Relaxed point defects in Ni2SiBe (Pmn21)

Each is one defect in a periodic cell, named by the atoms that it adds and removes. Nearby atoms may have rearranged, and its site needn't be the most stable one. Unless it was free, the lattice is the bulk crystal's, which may come from another functional.

One interstitial H atom (Be16HNi32Si16), relaxed in r2SCAN with the lattice free:
65
Lattice="7.683 -0.0029 4.6909 15.3745 -0.0112 -0.014 -7.6853 8.8156 -9.3835" pbc="T T T"
Ni 0.002 8.262 -8.756
Ni 3.847 8.258 -8.771
Ni 7.695 8.258 -8.76
Be -5.765 7.289 -7.598
Be -1.921 7.291 -7.604
Be 1.923 7.312 -7.612
Be 5.768 7.305 -7.62
Si -0.009 8.036 -6.415
Si 3.842 8.059 -6.426
Si 7.685 8.055 -6.421
Si 11.522 8.055 -6.435
Be -0.001 5.931 -5.251
Be 3.846 5.93 -5.266
Be 7.692 5.93 -5.269
Be 11.531 5.935 -5.274
Ni -1.922 7.198 -5.252
Ni 1.931 7.188 -5.259
Ni 5.786 7.174 -5.288
Ni 9.607 7.208 -5.284
Ni -0.007 3.867 -4.092
Ni 3.847 3.852 -4.108
Ni 7.694 3.89 -4.1
Ni 11.505 3.859 -4.108
Si -1.932 5.174 -4.065
Si 1.921 5.165 -4.066
Si 5.755 5.176 -4.073
Si 9.62 5.219 -4.066
Ni 3.904 8.223 -4.072
Be -1.93 2.902 -2.936
Be 1.92 2.904 -2.944
Be 5.748 2.908 -2.936
Be 9.646 2.877 -2.887
Ni 3.831 6.028 -2.914
Ni 7.683 6.036 -2.92
Ni 11.536 6.045 -2.925
Ni 15.366 6.031 -2.923
Si 3.842 3.672 -1.756
Si 11.539 3.654 -1.757
Si 15.364 3.668 -1.776
Si 7.672 3.682 -1.73
Ni 1.913 4.974 -1.694
Ni 5.756 4.986 -1.714
Ni 9.612 4.965 -1.728
Ni 13.443 4.962 -1.728
Be 15.351 1.42 -0.665
Be 3.851 1.504 -0.609
Be 7.682 1.526 -0.591
Be 11.526 1.514 -0.611
Ni 1.935 2.734 -0.625
Ni 5.752 2.777 -0.59
Ni 9.599 2.769 -0.59
Ni 13.461 2.755 -0.605
Si 1.976 0.647 0.571
Si 13.442 0.747 0.586
Si 5.775 0.765 0.596
Si 9.608 0.751 0.577
H 16.179 2.485 0.579
Ni 11.519 1.645 1.744
Ni 19.21 1.631 1.712
Ni 7.681 1.66 1.746
Ni 15.333 1.651 1.765
Ni 9.586 0.542 2.918
Ni 5.753 0.554 2.932
Ni 13.44 0.556 2.946
Ni 17.277 0.57 2.909
